Relaxed crystal structures

LaOI (R-3m), relaxed in r2SCAN:
{"group": "R-3m", "cell": {"a": 4.165, "c": 33.669}, "sites": [["La", "6c", 0, 0, 0.1223], ["O", "6c", 0, 0, 0.1928], ["I", "6c", 0, 0, 0.3887]]}

LaOI (I4/mmm), relaxed in r2SCAN:
{"group": "I4/mmm", "cell": {"a": 4.16, "c": 21.573}, "sites": [["La", "4e", 0, 0, 0.3051], ["O", "4d", 0, 0.5, 0.25], ["I", "4e", 0, 0, 0.1066]]}

LaSF (P63/mmc), relaxed in r2SCAN:
{"group": "P6_3/mmc", "cell": {"a": 4.308, "c": 17.547}, "sites": [["La", "2a", 0, 0, 0], ["La", "2c", "1/3", "2/3", 0.25], ["S", "4f", "1/3", "2/3", 0.0841], ["F", "2b", 0, 0, 0.25], ["F", "2d", "1/3", "2/3", 0.75]]}

LaOBr (I4/mmm), relaxed in r2SCAN:
{"group": "I4/mmm", "cell": {"a": 4.066, "c": 20.095}, "sites": [["La", "4e", 0, 0, 0.3112], ["O", "4d", 0, 0.5, 0.25], ["Br", "4e", 0, 0, 0.1074]]}

LaSCl (P4/nmm), relaxed in r2SCAN:
{"group": "P4/nmm", "origin": 2, "cell": {"a": 4.873, "c": 6.929}, "sites": [["La", "2c", 0.25, 0.25, 0.2152], ["S", "2a", 0.75, 0.25, 0], ["Cl", "2b", 0.75, 0.25, 0.5]]}
